Relaxed structures: In0.875Ga0.125As0.4375P0.5625/In0.25Al0.75As on InP(001)

Each layer is strained to the substrate's lattice, and an alloy is one quasirandom cell.

A superlattice of the two layers (Al17As35Ga2In29P13), relaxed in r2SCAN:
96
Lattice="8.3226 0 0 0 8.3226 0 0 0 34.7844" pbc="T T T"
In 4.235 0.013 0.705
In 8.244 0.001 0.722
In 4.193 4.154 0.816
In 8.287 4.168 0.829
As 2.087 0.004 2.182
P 6.23 0.01 2.261
P 2.097 4.169 2.257
P 6.221 4.158 2.33
In 2.105 2.098 3.74
In 6.184 6.273 3.742
In 6.215 2.058 3.766
In 2.142 6.238 3.754
As 8.317 6.238 5.219
As 0.01 2.085 5.276
P 4.172 6.34 5.299
As 4.147 1.982 5.37
In 4.179 4.233 6.744
Ga 4.183 8.241 6.743
In 8.303 4.186 6.803
In 8.304 8.298 6.791
P 6.126 8.298 8.128
P 6.223 4.175 8.229
As 2.189 8.204 8.222
As 2.098 4.273 8.324
In 6.172 2.054 9.615
In 2.141 2.048 9.698
Ga 2.101 6.267 9.747
In 6.222 6.26 9.666
P 0.084 6.264 11.048
As 8.297 2.063 11.145
P 4.077 6.251 11.08
P 4.182 2.072 11.177
In 0.023 4.236 12.611
In 4.143 4.189 12.57
In 8.303 8.25 12.636
In 4.176 8.295 12.596
P 6.22 4.205 14.025
P 2.108 4.188 14.089
P 6.225 8.282 14.096
As 2.094 8.304 14.164
In 6.218 2.108 15.47
In 2.108 2.153 15.607
In 6.176 6.216 15.576
In 2.156 6.178 15.674
As 8.277 2.196 17.065
As 8.289 6.129 17.095
As 4.214 2.092 17.162
P 4.207 6.226 17.203
In 8.273 0.008 18.491
Al 4.213 4.195 18.486
Al 8.269 4.155 18.516
Al 4.208 8.283 18.462
As 2.086 4.161 19.744
As 2.187 8.321 19.82
As 6.232 4.156 19.95
As 6.132 0.005 20.008
In 2.105 2.1 21.343
In 2.095 6.221 21.343
Al 6.227 6.232 21.325
Al 6.217 2.09 21.358
As 4.257 2.087 22.841
As 8.229 2.078 22.797
As 4.276 6.234 22.8
As 8.21 6.244 22.773
Al 4.204 4.178 24.14
Al 8.274 4.174 24.13
Al 4.206 8.304 24.148
Al 8.278 8.308 24.137
As 2.087 4.258 25.4
As 2.08 8.225 25.425
As 6.23 4.161 25.535
As 6.245 0 25.558
In 2.105 2.091 26.887
Al 6.228 2.093 26.892
Al 2.099 6.229 26.875
Al 6.23 6.229 26.889
As 8.317 6.148 28.193
As 8.218 2.173 28.289
As 4.176 6.246 28.282
As 4.277 2.076 28.375
Al 4.207 4.181 29.676
Al 8.277 4.185 29.67
Al 4.216 8.303 29.698
In 8.265 8.297 29.695
As 2.078 4.166 30.92
As 2.178 0 31.032
As 6.244 4.186 31.113
As 6.142 8.307 31.242
In 2.085 2.116 32.537
Al 6.232 2.122 32.524
In 2.095 6.212 32.543
Al 6.228 6.208 32.559
As 4.267 2.127 33.972
As 8.214 2.115 33.972
As 4.263 6.202 33.999
As 8.223 6.213 33.977
